Relaxed surfaces of CBe5O5 (Imm2)

Miller indices refer to the conventional cell with roughly a = 2.7 Å, b = 29.5 Å, c = 3.8 Å. A slab's termination, or an adsorbate's site, needn't be the most stable one. Unless it was free, the lattice is the bulk crystal's, which may come from another functional.

A (1 11 2) slab (80 Be, 16 C and 80 O atoms), relaxed in r2SCAN with the first 66 atoms held:
176
Lattice="6.5274 0 0 1.9051 17.0486 0 0 0 24.0627" pbc="T T F"
C 7.953 14.019 10.627
Be 4.226 15.486 10.746
O 1.79 0.006 10.816
Be 4.484 1.534 10.802
O 6.119 1.519 10.797
Be 2.285 3.073 10.798
O 3.919 3.079 10.804
O 1.719 4.619 10.798
Be 6.612 4.625 10.798
Be 4.411 6.168 10.794
O 6.046 6.171 10.8
Be 2.211 7.719 10.796
O 3.845 7.711 10.794
O 1.644 9.273 10.799
Be 6.537 9.261 10.789
Be 4.342 10.812 10.799
O 5.969 10.788 10.777
Be 2.099 12.407 10.758
O 3.747 12.411 10.785
C 6.474 13.914 10.808
O 5.874 15.461 10.756
Be 2.068 17.023 10.805
C 5.826 13.239 11.972
O 3.992 0.739 12.142
Be 2.358 0.754 12.147
O 1.792 2.299 12.149
Be 6.686 2.293 12.143
Be 4.485 3.845 12.143
O 6.119 3.839 12.144
Be 2.285 5.388 12.139
O 3.919 5.391 12.145
O 1.719 6.931 12.139
Be 6.612 6.939 12.141
Be 4.411 8.48 12.134
O 6.045 8.492 12.145
Be 2.216 10.032 12.144
O 3.843 10.008 12.122
O 1.62 11.631 12.13
Be 6.5 11.627 12.103
Be 2.099 14.706 12.091
O 3.747 14.681 12.101
C 4.347 13.134 12.153
Be 6.469 16.243 12.151
O 8.096 16.274 12.161
C 3.699 12.459 13.317
Be 4.374 10.847 13.448
O 1.62 13.901 13.446
Be 6.5 13.926 13.436
Be 4.559 1.513 13.488
O 6.193 1.519 13.495
Be 2.358 3.065 13.488
O 3.993 3.059 13.489
O 1.792 4.611 13.49
Be 6.685 4.608 13.485
Be 4.485 6.159 13.486
O 6.119 6.151 13.484
Be 2.284 7.7 13.479
O 3.918 7.712 13.49
O 1.716 9.227 13.467
Be 6.617 9.252 13.489
O 6.021 10.851 13.475
C 2.221 12.354 13.498
Be 4.342 15.463 13.496
O 5.969 15.494 13.506
Be 2.136 17.022 13.492
O 3.77 17.007 13.487
O 3.317 13.88 5.775
Be 2.048 13.938 6.392
Be 4.241 13.095 6.634
O 1.503 11.445 6.725
O 5.756 12.949 6.653
O 1.661 2.174 6.791
O 6.029 3.781 6.778
O 3.841 5.352 6.773
O 1.642 6.894 6.777
O 5.971 8.448 6.78
O 3.76 9.982 6.772
O 3.772 0.655 6.904
Be 2.225 0.766 6.874
Be 2.252 10.151 6.933
Be 6.531 11.672 6.905
Be 6.694 2.43 6.963
Be 4.535 4.018 6.953
Be 2.341 5.559 6.951
Be 6.671 7.11 6.956
Be 4.47 8.653 6.957
C 6.313 16.461 7.321
O 3.273 16.684 7.606
O 7.877 13.797 7.685
Be 6.313 13.892 7.846
C 5.469 15.521 7.904
Be 8.118 16.868 7.9
Be 2.264 3.067 8.011
Be 6.606 4.632 8.043
Be 4.41 6.192 8.05
Be 4.299 10.833 8.049
Be 2.046 12.342 8.013
O 6.034 1.468 8.065
Be 4.421 1.561 8.079
O 3.88 3.067 8.077
O 1.701 4.59 8.07
O 6.033 6.151 8.082
Be 2.208 7.727 8.059
O 3.833 7.707 8.089
O 1.626 9.239 8.097
Be 6.527 9.277 8.066
O 5.929 10.803 8.111
O 3.688 12.35 8.051
C 4.054 15.639 8.242
C 3.438 14.815 9.238
O 1.73 2.273 9.435
Be 6.611 2.282 9.448
O 6.073 3.825 9.441
O 3.877 5.387 9.443
O 1.676 6.93 9.446
O 6 8.479 9.445
O 3.789 10.054 9.448
O 1.576 11.581 9.43
Be 4.22 13.178 9.37
O 5.883 13.209 9.441
Be 6.317 16.231 9.391
O 3.916 0.777 9.494
Be 4.438 3.867 9.464
Be 2.242 5.402 9.463
Be 6.568 6.951 9.468
Be 4.365 8.506 9.474
Be 2.16 10.042 9.464
Be 6.478 11.583 9.468
O 7.984 16.202 9.456
Be 2.38 0.881 9.675
C 2.1 14.896 9.714
O 3.844 10.008 14.742
C 1.703 11.761 14.717
Be 4.43 13.158 14.786
O 8.152 16.22 14.844
O 4.033 0.736 14.854
Be 2.409 0.759 14.897
O 1.829 2.276 14.854
Be 6.732 2.307 14.9
O 6.154 3.824 14.859
Be 4.53 3.858 14.899
Be 2.33 5.414 14.898
O 3.953 5.368 14.855
O 1.744 6.921 14.854
Be 6.648 6.954 14.879
O 6.073 8.477 14.87
Be 4.429 8.577 14.89
Be 2.299 10.031 14.888
O 6.131 13.23 14.863
Be 2.242 14.701 14.9
O 3.864 14.698 14.883
Be 6.522 16.267 14.884
C 6.898 11.94 15.122
Be 0.35 0.119 15.995
Be 4.671 1.677 15.995
Be 2.468 3.229 15.992
Be 6.792 4.785 15.99
Be 4.586 6.345 15.979
Be 2.395 7.891 15.984
Be 4.482 15.648 16.018
Be 2.395 12.57 16.108
Be 6.776 14.179 16.074
O 6.17 1.456 16.165
O 3.967 3.012 16.168
O 1.763 4.561 16.166
O 6.088 6.118 16.16
O 3.877 7.66 16.158
O 1.65 9.206 16.192
Be 6.658 9.189 16.158
C 6.214 11.414 16.194
O 5.988 15.463 16.202
O 3.759 16.977 16.171
O 1.756 13.981 16.262
O 3.958 12.381 16.414
C 4.919 11.498 16.601
C 5.55 10.329 16.954
